Relaxed surfaces of K2Na2GaVN4 (P21/c)

Miller indices refer to the conventional cell with roughly a = 5.1 Å, b = 11.6 Å, c = 10.3 Å, beta = 91.7°. A slab's termination, or an adsorbate's site, needn't be the most stable one. Unless it was free, the lattice is the bulk crystal's, which may come from another functional.

A (021) slab (12 Ga, 24 K, 48 N, 24 Na and 12 V atoms), relaxed in r2SCAN:
120
Lattice="5.1248 0 0 -0.6015 23.6915 0 0 0 29.9229" pbc="T T F"
K 1.665 11.709 7.023
K 3.254 18.219 7.135
K 2.931 7.339 7.24
K 3.215 1.918 7.917
N 4.326 11.238 8.474
N 0.307 17.364 8.546
N 2.038 5.285 8.556
N 2.348 23.085 8.626
Na 0.632 3.426 8.693
Na 1.381 15.153 8.689
Na 1.448 20.958 8.823
Na 0.142 9.168 9.009
N 1.96 13.009 9.29
N 0.634 1.223 9.355
N 4.323 7.149 9.517
N 2.671 19.094 9.616
V 3.125 11.65 9.769
Ga 3.804 23.453 9.821
V 3.218 5.676 9.897
Ga 0.657 5.904 9.88
Ga 0.541 11.86 9.901
Ga 4.024 17.641 9.945
V 1.449 17.779 9.934
V 1.231 23.649 9.942
N 1.892 10.368 10.208
N 4.443 4.425 10.323
N 2.584 16.383 10.358
N 0.085 22.286 10.462
Na 4.215 20.237 11.038
Na 2.746 8.33 11.091
N 3.049 0.502 11.197
N 4.248 12.186 11.177
N 2.051 6.069 11.26
Na 2.65 14.125 11.28
N 0.27 18.097 11.302
Na 4.761 2.178 11.36
K 2.188 3.291 11.659
K -0.003 15.357 11.803
K 1.611 20.776 12.027
K 0.163 9.28 12.072
K 4.749 5.381 12.873
K 2.584 17.541 12.918
K 4.176 23.07 13.082
K 2.723 11.41 13.259
Na 0.125 12.476 13.414
Na 2.194 0.55 13.455
N 0.537 2.507 13.612
N 2.699 8.671 13.593
N 1.781 14.337 13.582
N 4.014 20.328 13.602
Na 2.117 6.398 13.663
Na -0.018 18.236 13.776
N 1.685 22.04 14.474
N 2.895 4.355 14.642
N 0.365 10.288 14.612
N 4.132 16.167 14.651
Ga 4.247 2.876 14.9
Ga 4.1 8.829 14.941
V 2.979 14.717 14.921
V 2.839 20.675 14.924
V 1.684 3.016 14.999
V 1.544 8.974 15.001
Ga 0.423 14.862 14.982
Ga 0.277 20.815 15.023
N 0.392 7.524 15.272
N 4.158 13.404 15.311
N 1.628 19.336 15.281
N 2.839 1.652 15.449
Na 4.541 5.456 16.147
N 0.509 3.364 16.321
N 2.742 9.355 16.34
N 1.824 15.021 16.33
Na 2.406 17.293 16.26
N 3.986 21.184 16.311
Na 4.398 11.216 16.509
Na 2.33 23.141 16.468
K 1.8 12.282 16.664
K 0.347 0.622 16.841
K 1.939 6.151 17.005
K -0.226 18.31 17.05
K 2.912 2.916 17.896
K 4.36 14.412 17.851
K 4.526 8.334 18.12
K 2.335 20.401 18.264
N 4.253 5.595 18.621
Na 1.873 9.567 18.643
Na -0.238 21.514 18.563
N 0.275 11.505 18.746
N 2.473 17.623 18.663
N 1.474 23.189 18.726
Na 1.778 15.362 18.832
Na 0.308 3.454 18.884
N 4.438 1.406 19.461
N 1.94 7.309 19.565
N 0.08 19.266 19.6
N 2.631 13.324 19.715
V 3.292 0.042 19.981
V 3.074 5.912 19.989
Ga 0.499 6.05 19.978
Ga 3.982 11.831 20.022
Ga 3.866 17.787 20.043
V 1.305 18.016 20.026
Ga 0.719 0.238 20.102
V 1.398 12.041 20.154
N 1.852 4.597 20.307
N 0.201 16.542 20.406
N 2.563 10.683 20.633
N 3.889 22.469 20.568
Na 4.381 14.523 20.914
Na 3.075 2.733 21.1
Na 3.142 8.539 21.234
Na 3.891 20.265 21.23
N 2.175 0.607 21.297
N 4.217 6.327 21.377
N 0.197 12.453 21.449
N 2.485 18.407 21.367
K 1.308 21.774 22.006
K 1.593 16.352 22.683
K 1.269 5.472 22.788
K 2.858 11.982 22.9

A (122) slab (16 Ga, 32 K, 64 N, 32 Na and 16 V atoms), relaxed in r2SCAN with the first 86 atoms held:
160
Lattice="14.7581 0 0 7.3272 13.6631 0 0 0 30.8005" pbc="T T F"
K 2.868 1.432 12.12
Ga 12.343 8.088 12.097
K 14.06 1.506 12.156
K 11.689 4.133 12.542
K 8.123 4.207 12.579
Ga 20.733 11.214 12.602
V 7.967 0.912 12.702
Na 16.621 11.205 12.826
Na 11.491 0.566 12.874
N 7.748 12.08 12.988
N 9.476 1.827 13.096
Na 6.878 7.227 13.151
N 19.043 11.851 13.343
N 6.465 1.755 13.36
K 10.345 10.414 13.436
Na 5.413 3.944 13.523
V 10.402 7.229 13.538
K 13.911 10.48 13.485
N 15.127 12.94 13.518
Ga 16.058 3.748 13.631
N 5.76 9.431 13.571
N 17.508 9.227 13.755
N 2.99 4.696 13.868
N 11.664 12.726 13.882
N 11.905 8.195 13.995
Ga 6.027 0.011 14.118
N 14.286 4.483 14.231
N 8.894 7.992 14.178
V 19.01 10.194 14.211
Na 9.241 13.479 14.226
K 15.502 6.942 14.264
K 4.309 7.008 14.314
N 15.62 2.005 14.39
N 10.369 5.571 14.407
Na 7.776 10.196 14.599
N 12.61 1.932 14.654
N 6.907 5.343 14.761
Na 10.594 3.194 14.875
Na 12.792 6.217 14.924
V 14.118 2.847 15.048
Ga 8.679 6.209 15.148
K 21.29 13.215 15.171
K 17.724 13.289 15.207
K 4.459 2.327 15.63
K 8.025 2.253 15.593
Ga 17.07 9.334 15.653
V 11.631 12.696 15.753
Na 12.957 9.325 15.876
Na 15.155 12.349 15.925
N 18.842 10.2 16.039
N 13.139 13.611 16.147
Na 3.215 5.347 16.202
N 15.38 9.972 16.394
N 10.129 13.538 16.411
K 6.681 8.535 16.487
K 10.247 8.6 16.536
Na 1.749 2.064 16.574
V 6.739 5.349 16.589
N 16.855 7.551 16.622
N 11.463 11.06 16.569
Ga 12.395 1.868 16.682
N 13.844 7.348 16.806
N 14.085 2.816 16.919
N 8 10.847 16.933
N 8.241 6.315 17.046
N 5.23 6.112 17.229
Ga 9.691 11.795 17.169
N 10.622 2.603 17.282
K 11.838 5.063 17.315
V 15.346 8.314 17.262
Na 20.336 11.599 17.277
N 11.956 0.125 17.441
K 15.404 5.128 17.365
N 6.706 3.692 17.458
Na 18.87 8.316 17.65
N 8.946 0.052 17.705
N 3.243 3.463 17.812
Na 6.93 1.314 17.926
Na 9.128 4.338 17.975
V 10.454 0.967 18.099
Ga 5.016 4.329 18.198
K 17.626 11.336 18.222
K 14.06 11.41 18.258
K 4.361 0.374 18.644
K 0.795 0.448 18.681
Ga 13.406 7.454 18.704
N 14.388 8.528 8.871
Ga 16.03 9.579 8.863
N 13.317 3.363 9.082
K 12.749 6.495 9.195
K 16.238 6.277 9.377
Na 20.8 13.314 9.456
V 11.589 2.645 9.705
Na 15.649 2.422 9.795
Na 10.887 9.714 9.804
K 14.366 12.238 10.132
N 10.147 3.515 10.207
Na 9.546 5.714 10.249
N 13.085 3.752 10.255
N 11.502 1.07 10.439
K 18.111 12.036 10.376
N 0.781 0.14 10.505
V 14.23 8.998 10.602
N 9.394 11.184 10.735
N 6.289 11.275 10.686
Ga 5.093 5.653 10.805
K 19.246 8.974 10.826
N 15.739 10.01 10.834
N 7.989 0.898 10.853
Na 6.084 2.282 10.884
Ga 9.637 1.798 11.048
V 7.963 12.132 11.147
K 8.023 9 11.178
N 12.683 9.853 11.161
N 4.539 3.881 11.392
N 18.127 6.418 11.367
N 16.259 3.873 11.587
N 14.156 7.448 11.61
Na 11.434 11.966 11.567
N 10.607 7.162 11.675
Na 14.367 5.184 11.88
V 3.044 4.726 12.016
Na 16.61 8.112 11.962
Na 9.138 7.43 18.839
V 7.947 10.817 18.784
Na 11.382 10.359 18.92
N 15.142 8.381 19.125
Na 14.315 3.577 19.233
N 11.593 8.095 19.19
N 9.49 11.67 19.213
N 7.622 9.125 19.433
N 6.451 11.662 19.408
N 13.066 5.69 19.639
K 17.726 6.543 19.622
V 3.028 3.411 19.654
Ga 8.785 0.082 19.752
N 10.433 0.982 19.948
Na 19.665 13.26 19.916
N 10.01 5.533 19.966
K 6.503 6.569 19.975
Ga 5.897 9.89 19.995
N 4.702 4.267 20.115
N 16.355 4.359 20.065
V 11.518 6.545 20.198
N 2.883 1.74 20.296
N 6.92 0.81 20.362
K 7.637 3.506 20.424
N 12.664 11.79 20.545
Na 16.203 9.829 20.552
N 15.602 12.028 20.593
K 11.383 3.305 20.668
Na 14.862 5.828 20.996
Na 10.1 13.121 21.006
V 14.16 12.898 21.096
Na 4.949 2.229 21.344
K 9.511 9.265 21.424
K 13 9.048 21.605
N 12.432 12.18 21.719
Ga 9.719 5.964 21.938
N 11.361 7.014 21.93

A (12-2) slab (16 Ga, 32 K, 64 N, 32 Na and 16 V atoms), relaxed in r2SCAN with the first 88 atoms held:
160
Lattice="14.3342 0 0 -7.1137 13.7754 0 0 0 31.129" pbc="T T F"
Ga 9.573 1.95 12.106
V 0.513 5.342 12.2
K 5.955 12.255 12.416
K 2.365 12.391 12.355
K 4.856 1.385 12.543
K 1.265 1.52 12.482
V 6.707 8.434 12.698
Ga -2.353 11.825 12.792
Na -3.716 8.517 12.949
N -3.909 12.983 12.995
Na -5.744 11.505 13.092
Na 5.798 4.526 13.236
N 5.098 9.264 13.172
N 6.815 6.732 13.398
N 8.259 9.152 13.366
N -0.594 12.556 13.525
V 11.237 0.884 13.741
Na 7.326 1.147 13.709
Ga 2.406 4.391 13.654
K -1.245 7.563 13.662
N -2.069 10.132 13.723
K 2.345 7.566 13.81
N 1.092 10.005 13.907
N 0.647 5.366 14.003
N 10.13 6.434 14.011
N 9.686 1.794 14.107
K 8.432 4.233 14.203
N 12.846 1.667 14.291
Na 3.451 10.652 14.304
V -0.46 10.915 14.272
K 12.023 4.237 14.352
Ga 8.371 7.408 14.36
N 4.257 13.019 14.488
N 2.519 2.647 14.648
N 3.963 5.068 14.615
N 5.679 2.535 14.842
Na 4.98 7.274 14.777
Na 2.188 0.294 14.921
N 7.573 12.591 15.019
Na 0.159 3.283 15.064
Ga 6.016 13.749 15.221
V 4.07 3.366 15.315
K -4.822 10.279 15.531
K 5.922 10.414 15.471
K -2.292 13.319 15.598
K 1.299 13.184 15.658
V 10.264 6.457 15.813
Ga 1.204 9.849 15.908
Na -0.159 6.54 16.065
N -0.353 11.007 16.11
Na -2.188 9.529 16.208
N 8.655 7.288 16.287
Na 9.355 2.549 16.352
N 10.371 4.755 16.514
N -2.519 7.176 16.481
N 2.963 10.58 16.641
Ga 5.963 2.415 16.769
K 2.312 5.586 16.777
N 1.488 8.156 16.838
Na 3.769 12.946 16.825
K 5.902 5.589 16.926
V 7.68 12.683 16.857
N 4.649 8.029 17.022
N 4.204 3.389 17.118
N -0.647 4.457 17.126
N 6.129 13.593 17.222
K 11.989 2.257 17.319
Na 7.008 8.676 17.42
V 3.097 8.939 17.388
N -5.045 13.466 17.406
K 1.245 2.26 17.467
Ga -2.406 5.432 17.475
N 7.814 11.042 17.603
N 7.52 3.091 17.731
N 6.075 0.671 17.763
Na 8.536 5.297 17.893
N 9.236 0.559 17.957
Na -1.369 12.093 18.037
N -3.204 10.615 18.134
Na 3.716 1.306 18.18
Ga -4.761 11.773 18.337
V 7.627 1.389 18.431
K -1.265 8.303 18.647
K 9.479 8.438 18.586
K 1.265 11.343 18.713
K 4.856 11.208 18.774
V -0.513 4.481 18.929
Ga 4.761 7.873 19.023
K 4.857 0.324 8.712
K 8.841 0.593 8.73
N 7.433 2.645 8.902
N 1.69 11.325 8.868
Ga 5.792 3.602 9.087
V 3.163 10.307 9.672
Na 6.872 10.798 9.755
Na 1.98 6.677 9.922
K -1.212 9.806 9.901
Na 4.68 13.437 10.032
N 1.398 11.074 10.062
Na 3.221 3.035 10.334
N 3.225 8.672 10.324
N 4.57 11.147 10.276
N 3.034 0.696 10.501
K 9.376 9.589 10.567
V 7.588 2.749 10.706
K 7.835 5.962 10.668
Ga -1.305 6.446 10.741
N -2.536 11.869 10.764
N -5.727 12.073 10.777
N 6.623 8.534 10.881
N 6.016 3.618 11.098
V -4.124 12.851 11.143
K 4.599 6.057 11.228
Ga 4.859 9.3 11.246
Na -0.341 12.854 11.165
N 7.915 1.073 11.37
N 9.078 3.656 11.379
N 0.392 7.054 11.494
Na 12.696 2.563 11.728
N 2.08 4.523 11.709
N -1.157 4.743 11.669
Na 1.23 9.221 11.728
Na 10.728 5.147 11.831
N 11.191 0.814 11.884
N 3.143 9.009 19.245
Na 3.606 4.675 19.298
Na 13.105 0.602 19.401
N -2.08 5.3 19.42
Na 1.638 7.26 19.401
N 1.157 5.08 19.46
N -0.392 2.769 19.635
N 5.256 6.167 19.75
N 6.419 8.749 19.759
Ga 9.475 0.522 19.883
K 9.735 3.765 19.901
N 8.318 6.205 20.031
V -2.989 10.747 19.986
Na 7.562 10.744 19.964
N 7.711 1.289 20.248
Ga 1.305 3.377 20.388
V 6.746 7.073 20.423
N -1.386 11.525 20.352
N -4.577 11.729 20.365
K 6.499 3.861 20.461
K 4.958 0.234 20.562
N -3.034 9.127 20.628
N 11.11 1.151 20.805
Na -3.221 6.788 20.795
N 2.65 12.451 20.853
Na 2.54 10.161 21.097
N 5.822 12.524 21.067
K 1.212 0.016 21.228
Na 12.354 3.146 21.207
Na 0.349 12.801 21.374
V 4.057 13.291 21.457
Ga 8.542 6.221 22.042
N 6.901 7.178 22.227
N 5.531 12.273 22.261
K 5.493 9.229 22.399
K -4.857 9.498 22.417

A (001) slab (4 Ga, 8 K, 16 N, 8 Na and 4 V atoms), relaxed in r2SCAN:
40
Lattice="5.1248 0 0 0 11.6325 0 0 0 26.275" pbc="T T F"
Na 1.294 10.609 8.072
Na 2.48 7.065 8.361
K 3.02 1.849 9.164
N 4.585 10.953 9.393
N 3.017 5.309 9.567
N 2.153 9.011 9.591
K 5.074 7.282 9.694
N 0.692 3.242 9.801
V 3.386 10.134 10.425
Ga 4.405 4.372 10.53
V 1.821 4.365 10.643
Ga 0.824 10.09 10.691
N 2.242 11.287 11.296
K 5.003 1.304 11.504
N 0.655 5.475 11.528
N 3.06 3.496 11.724
N 4.501 9.272 11.665
K 2.937 6.992 11.998
Na 2.326 1.558 12.914
Na 0.336 7.469 12.986
Na 4.789 4.164 13.289
Na 2.798 10.074 13.361
K 2.188 4.64 14.277
N 0.624 2.361 14.61
N 2.065 8.136 14.551
N 4.47 6.158 14.747
K 0.121 10.328 14.771
N 2.883 0.346 14.979
Ga 4.3 1.542 15.584
V 3.304 7.268 15.632
Ga 0.72 7.26 15.744
V 1.739 1.499 15.85
N 4.433 8.39 16.474
K 0.051 4.351 16.581
N 2.972 2.621 16.684
N 2.108 6.324 16.708
N 0.54 0.68 16.882
K 2.105 9.784 17.111
Na 2.644 4.568 17.914
Na 3.831 1.024 18.203

A (100) slab (12 Ga, 24 K, 48 N, 24 Na and 12 V atoms), relaxed in r2SCAN:
120
Lattice="10.3239 0 0 0 11.6325 0 0 0 31.7844" pbc="T T F"
Na 9.863 8.249 7.853
Na 4.701 9.199 7.853
K 1.464 1.013 8.351
K 6.626 4.804 8.351
N 6.601 8.125 8.903
N 1.439 9.324 8.903
Ga 7.885 1.719 8.991
Ga 2.723 4.097 8.991
N 8.845 6.494 8.978
N 3.683 10.955 8.978
K 1.264 6.9 10.037
V 7.739 7.346 10.038
V 2.577 10.102 10.038
K 6.426 10.549 10.037
Na 4.743 7.243 10.223
Na 9.905 10.206 10.223
N 8.65 0.537 10.375
N 6.847 2.641 10.43
N 1.685 3.175 10.43
N 3.488 5.279 10.375
K 4.129 1.433 10.67
K 9.291 4.384 10.67
Na 0.276 1.511 11.128
Na 5.438 4.306 11.128
N 6.809 6.214 11.194
N 1.647 11.234 11.194
N 8.641 8.417 11.267
N 3.479 9.031 11.267
V 7.699 1.514 11.571
V 2.537 4.302 11.571
N 6.661 0.454 12.643
N 1.499 5.363 12.643
Ga 7.602 7.33 12.579
Ga 2.44 10.119 12.579
Na 0.19 7.476 12.744
Na 5.352 9.973 12.744
N 8.803 2.35 12.808
N 3.641 3.467 12.808
K 3.829 7.021 13.007
K 8.991 10.428 13.007
K 1.551 1.388 13.564
Na 4.831 1.561 13.6
Na 9.993 4.256 13.6
K 6.713 4.428 13.564
N 8.705 6.358 13.973
N 6.53 8.188 13.977
N 1.368 9.261 13.977
N 3.543 11.091 13.973
Ga 7.671 1.4 14.111
Ga 2.509 4.416 14.111
V 7.643 7.251 15.131
V 2.481 10.197 15.131
N 6.483 2.386 15.388
N 1.321 3.43 15.388
K 0.91 7.065 15.442
K 6.072 10.383 15.442
N 8.377 0.313 15.574
N 3.215 5.503 15.574
Na 4.71 7.393 15.705
Na 9.872 10.056 15.705
Na 0.004 1.577 16.079
Na 5.166 4.239 16.079
N 6.661 6.13 16.21
N 1.499 11.319 16.21
K 3.804 1.249 16.343
K 8.966 4.567 16.343
N 8.555 8.202 16.396
N 3.393 9.247 16.396
V 7.395 1.435 16.654
V 2.233 4.381 16.654
Ga 7.367 7.216 17.673
Ga 2.205 10.232 17.673
N 6.333 0.542 17.812
N 8.508 2.372 17.807
N 3.346 3.445 17.807
N 1.171 5.274 17.812
K 3.163 7.204 18.221
Na 10.207 7.377 18.184
Na 5.045 10.072 18.184
K 8.325 10.244 18.221
K 0.885 1.204 18.778
K 6.047 4.612 18.778
Na 4.524 1.66 19.04
Na 9.686 4.157 19.04
N 6.235 8.166 18.976
N 1.073 9.283 18.976
N 8.377 6.27 19.142
N 3.215 11.179 19.142
Ga 7.436 1.514 19.205
Ga 2.274 4.302 19.205
V 7.339 7.33 20.214
V 2.177 10.118 20.214
N 6.397 2.601 20.517
N 1.235 3.215 20.517
N 8.229 0.398 20.59
N 3.067 5.418 20.59
Na 4.438 7.327 20.656
Na 9.6 10.122 20.656
K 0.585 7.249 21.114
K 5.747 10.2 21.114
N 6.388 6.354 21.409
N 8.191 8.457 21.354
N 3.029 8.992 21.354
N 1.226 11.095 21.409
Na 10.295 1.426 21.562
Na 5.133 4.39 21.562
K 3.45 1.084 21.748
V 7.299 1.53 21.746
V 2.137 4.286 21.746
K 8.612 4.733 21.748
N 6.193 0.678 22.806
N 1.031 5.138 22.806
Ga 7.153 7.535 22.794
Ga 1.991 9.914 22.794
N 8.437 2.308 22.882
N 3.275 3.508 22.882
K 3.25 6.829 23.434
K 8.412 10.62 23.434
Na 5.175 2.433 23.931
Na 0.013 3.383 23.931

A (12-2) slab (16 Ga, 32 K, 64 N, 32 Na and 16 V atoms), relaxed in r2SCAN with the first 62 atoms held:
160
Lattice="14.3342 0 0 -7.1137 13.7754 0 0 0 27.9553" pbc="T T F"
N 6.815 6.732 11.811
N 8.259 9.152 11.779
N -0.594 12.556 11.939
Na 7.326 1.147 12.122
Ga 2.406 4.391 12.067
K -1.245 7.563 12.075
N -2.069 10.132 12.136
V 11.237 0.884 12.155
K 2.345 7.566 12.223
N 1.092 10.005 12.32
N 0.647 5.366 12.416
N 10.13 6.434 12.424
N 9.686 1.794 12.52
K 8.432 4.233 12.617
N 12.846 1.667 12.704
Na 3.451 10.652 12.717
V -0.46 10.915 12.685
K 12.023 4.237 12.765
Ga 8.371 7.408 12.773
N 4.257 13.019 12.901
N 3.963 5.068 13.028
N 2.519 2.647 13.061
Na 4.98 7.274 13.19
Na 2.188 0.294 13.335
N 5.679 2.535 13.255
N 7.573 12.591 13.432
Na 0.159 3.283 13.477
Ga 6.016 13.749 13.634
V 4.07 3.366 13.729
K -4.822 10.279 13.944
K 5.922 10.414 13.884
K -2.292 13.319 14.011
K 1.299 13.184 14.071
V 10.264 6.457 14.227
Ga 1.204 9.849 14.321
Na -0.159 6.54 14.478
N -0.353 11.007 14.523
Na -2.188 9.529 14.621
N 8.655 7.288 14.701
Na 9.355 2.549 14.765
N 10.371 4.755 14.927
N -2.519 7.176 14.894
N 2.963 10.58 15.054
Ga 5.963 2.415 15.182
K 2.312 5.586 15.191
Na 3.769 12.946 15.238
K 5.902 5.589 15.339
N 1.488 8.156 15.251
V 7.68 12.683 15.27
N 4.649 8.029 15.435
N 4.204 3.389 15.531
N -0.647 4.457 15.54
N 6.129 13.593 15.636
K 11.989 2.257 15.732
Na 7.008 8.676 15.833
V 3.097 8.939 15.801
N -5.045 13.466 15.82
K 1.245 2.26 15.88
Ga -2.406 5.432 15.888
N 7.814 11.042 16.017
N 7.52 3.091 16.144
N 6.075 0.671 16.177
K 0.877 3.13 7.879
K 11.55 3.106 8.158
V 2.999 10.209 8.206
Na 6.809 10.794 8.248
N 13.808 0.994 8.309
Ga 0.987 0.009 8.438
K -1.324 9.617 8.412
Na 4.744 13.471 8.391
Na 2.001 6.709 8.533
N 1.484 10.893 8.479
K -4.757 9.517 8.763
N 4.422 11.113 8.826
N 2.793 0.753 8.891
N 3.195 8.583 8.93
Na 3.788 2.97 9.003
K 8.067 6.217 9.141
N -2.957 7.333 9.113
N -5.715 12.04 9.134
V 7.595 2.843 9.203
N -2.576 11.868 9.199
Na -0.347 12.78 9.155
Ga -1.434 6.371 9.276
N 6.617 8.542 9.295
N 6.117 3.669 9.433
V -4.061 12.845 9.573
N 9.123 3.66 9.693
Ga 4.842 9.337 9.695
N 7.734 1.224 9.847
K 4.749 6.218 9.775
N -1.092 4.528 9.945
N 0.286 6.974 9.941
N 2.104 4.519 10.076
Na 1.095 9.213 10.15
N 11.128 0.849 10.309
Na 13.079 2.146 10.295
Na 10.592 5.421 10.362
Ga 9.553 1.898 10.53
V 0.483 5.286 10.6
K 2.16 12.422 10.664
K 5.941 12.308 10.821
K 4.892 1.26 10.923
K 1.313 1.459 11.053
V 6.741 8.454 11.108
Ga -2.347 11.781 11.165
Na -3.702 8.53 11.251
N -3.905 12.96 11.409
Na -5.749 11.478 11.516
N 5.115 9.234 11.612
Na 5.837 4.476 11.701
N 9.219 0.589 16.343
Na 8.497 5.347 16.254
Na -1.365 12.12 16.439
N -3.209 10.639 16.546
Na 3.702 1.293 16.704
V 7.594 1.369 16.847
Ga -4.767 11.818 16.79
K -1.313 8.363 16.903
K 9.442 8.562 17.032
K 1.28 11.29 17.134
K 5.061 11.176 17.292
V -0.483 4.537 17.355
Ga 4.781 7.925 17.425
Na 3.742 4.402 17.594
N 3.206 8.974 17.647
Na 1.255 7.677 17.66
Na 13.239 0.61 17.805
N -2.104 5.304 17.879
N -0.286 2.849 18.014
N 1.092 5.295 18.011
N 6.601 8.599 18.109
K 9.585 3.605 18.181
Ga 9.492 0.486 18.261
N 5.211 6.163 18.262
V -3.053 10.753 18.382
N 8.218 6.154 18.523
N 7.718 1.28 18.66
Ga 1.434 3.452 18.679
N 2.957 2.49 18.842
K 6.268 3.606 18.815
V 6.739 6.98 18.752
Na 7.568 10.818 18.801
N -1.399 11.558 18.822
N -4.538 11.73 18.756
N 11.139 1.24 19.025
Na 10.546 6.853 18.952
N -2.793 9.07 19.064
N 2.798 12.485 19.13
K 4.757 0.305 19.193
Na 12.333 3.113 19.422
K 1.324 0.206 19.543
Ga -0.987 9.814 19.517
N 5.736 12.705 19.476
N 0.527 8.828 19.646
Na 2.477 10.127 19.564
Na 0.411 12.804 19.707
V 4.222 13.389 19.75
K 2.784 6.716 19.797
K -0.877 6.693 20.076

A (120) slab (12 Ga, 24 K, 48 N, 24 Na and 12 V atoms), relaxed in r2SCAN:
120
Lattice="10.3239 0 0 0.2986 15.5009 0 0 0 27.0783" pbc="T T F"
Na 9.853 0.928 8.141
K 6.534 0.959 8.055
N 3.874 2.513 8.129
K 4.597 12.471 8.128
N 8.917 14.5 8.082
V 3.001 1.074 8.236
K 9.051 8.377 8.247
Na 0.558 13.115 8.378
K 1.585 4.233 8.646
Ga 8.18 12.936 8.567
N 4.269 15.13 8.586
Na 5.699 8.273 8.774
N 9.261 11.23 8.791
Na 5.173 4.496 8.916
N 3.65 9.374 9.014
N 8.698 5.816 9.063
V 2.924 7.885 9.349
N 1.723 1.073 9.526
N 8.745 2.323 9.647
Ga 8.24 4.159 9.574
N 4.043 6.509 9.622
N 6.851 12.359 9.812
Ga 2.909 14.843 10.047
K 1.382 10.68 10.054
V 8.093 10.951 10.101
N 7.223 9.32 10.164
Na 5.868 14.626 10.239
N 1.879 13.258 10.429
Na 5.146 10.745 10.503
K 9.645 15.131 10.616
Na 10.152 6.649 10.725
K 4.173 2.42 10.835
N 1.832 7.891 10.755
Na 0.385 2.679 10.896
N 6.774 3.82 10.971
K 6.776 6.616 10.997
V 7.705 2.275 11.199
Ga 2.806 6.132 11.186
N 6.745 0.784 11.438
N 1.76 4.497 11.414
N 8.904 10.949 11.749
N 3.909 14.712 11.793
Ga 7.866 9.292 12.024
V 2.923 13.198 11.992
Na 10.271 12.836 12.198
N 3.86 11.658 12.318
Na 0.396 9.345 12.403
K 6.668 13.153 12.379
K 3.791 8.92 12.472
N 9.011 7.715 12.59
K 1.535 0.795 12.712
N 8.84 2.187 12.696
Na 5.454 4.764 12.704
K 9.269 4.884 12.902
Na 4.949 0.93 13.014
N 3.504 6.063 12.994
V 2.575 4.464 13.081
Ga 7.815 0.588 13.157
N 3.716 3.044 13.439
N 1.881 13.269 13.51
N 6.757 9.071 13.639
N 8.891 14.347 13.569
Ga 2.658 11.527 13.921
V 7.898 7.651 13.998
N 6.97 6.052 14.085
Na 5.524 11.185 14.065
K 1.204 7.232 14.177
Na 5.019 7.351 14.374
N 1.633 9.929 14.383
K 8.938 11.321 14.366
N 1.462 4.4 14.489
K 6.682 3.195 14.607
Na 10.077 2.77 14.675
K 4.104 14.463 14.699
N 6.613 0.457 14.76
Na 0.5 14.78 14.88
Ga 2.607 2.823 15.054
V 7.849 14.418 15.086
N 1.569 1.167 15.329
N 6.863 12.904 15.285
N 3.728 11.331 15.641
N 8.713 7.618 15.664
Ga 7.667 5.983 15.892
V 2.769 9.84 15.879
K 3.697 5.499 16.081
N 3.7 8.295 16.107
Na 10.088 9.436 16.182
K 6.3 9.696 16.243
N 8.641 4.224 16.323
Na 0.322 5.466 16.353
K 1.127 12.485 16.463
Na 5.327 1.37 16.575
N 8.893 14.358 16.649
Na 4.904 12.99 16.839
N 3.25 2.795 16.915
V 2.381 1.164 16.977
K 9.091 1.435 17.024
Ga 7.863 12.773 17.031
N 3.921 15.257 17.267
N 1.729 9.792 17.431
N 6.43 5.606 17.456
Ga 2.233 7.956 17.505
N 8.75 11.043 17.553
V 7.549 4.23 17.729
N 1.776 6.299 18.016
N 6.823 2.741 18.065
Na 5.301 7.619 18.163
N 1.212 0.885 18.287
Na 4.775 3.842 18.304
K 8.889 7.882 18.433
N 6.503 12.486 18.493
Ga 2.592 14.68 18.511
Na 10.214 14.502 18.7
K 1.422 3.738 18.832
V 7.472 11.041 18.842
N 6.6 9.602 18.949
Na 0.62 11.187 18.937
K 3.939 11.156 19.023
N 1.855 13.116 18.996
K 6.175 15.145 18.95
